Relaxed surfaces of InNi5KN2 (P4/mmm)

Miller indices refer to the conventional cell with roughly a = 3.8 Å, c = 8.6 Å. A slab's termination, or an adsorbate's site, needn't be the most stable one. Unless it was free, the lattice is the bulk crystal's, which may come from another functional.

A (001) slab with H added as an adsorbate (1 H, 2 In, 2 K, 4 N and 10 Ni atoms), relaxed in RPBE with the first 11 atoms held:
19
Lattice="5.3577 0 0 0 5.3577 0 0 0 25.0757" pbc="T T F"
K 0 0 6.687
N 2.679 0 9.23
N 0 2.679 9.23
Ni 1.39 1.39 9.344
Ni 3.967 1.39 9.344
Ni 1.39 3.967 9.344
Ni 3.967 3.967 9.344
In 0 0 11.213
Ni 2.679 0 11.288
Ni 0 2.679 11.288
In 2.679 2.679 11.363
N 2.679 0.001 13.266
Ni 1.311 1.314 13.291
Ni 4.047 1.314 13.291
Ni 1.307 4.049 13.278
Ni 4.051 4.049 13.278
N 0 2.682 13.938
H 0 2.675 14.971
K 2.679 2.837 16.045

A (001) slab with H added as an adsorbate (1 H, 2 In, 2 K, 4 N and 10 Ni atoms), relaxed in RPBE with the first 11 atoms held:
19
Lattice="5.3577 0 0 0 5.3577 0 0 0 25.0757" pbc="T T F"
K 0 0 6.687
N 2.679 0 9.23
N 0 2.679 9.23
Ni 1.39 1.39 9.344
Ni 3.967 1.39 9.344
Ni 1.39 3.967 9.344
Ni 3.967 3.967 9.344
In 0 0 11.213
Ni 2.679 0 11.288
Ni 0 2.679 11.288
In 2.679 2.679 11.363
Ni 1.275 1.275 13.307
Ni 4.078 1.277 13.3
N 5.357 2.675 13.318
Ni 1.277 4.078 13.3
Ni 4.084 4.084 13.319
N 2.675 5.357 13.318
H 5.347 5.347 13.77
K 2.656 2.656 15.984

A (001) slab (2 In, 2 K, 4 N and 10 Ni atoms), relaxed in RPBE with the first 11 atoms held:
18
Lattice="5.3577 0 0 0 5.3577 0 0 0 25.0757" pbc="T T F"
K 0 0 6.687
N 2.679 0 9.23
N 0 2.679 9.23
Ni 1.39 1.39 9.344
Ni 3.967 1.39 9.344
Ni 1.39 3.967 9.344
Ni 3.967 3.967 9.344
In 0 0 11.213
Ni 2.679 0 11.288
Ni 0 2.679 11.288
In 2.679 2.679 11.363
Ni 1.285 1.284 13.235
Ni 4.072 1.284 13.235
Ni 1.283 4.073 13.228
Ni 4.075 4.073 13.228
N 0 2.678 13.345
N 2.679 5.356 13.345
K 2.679 2.731 15.883
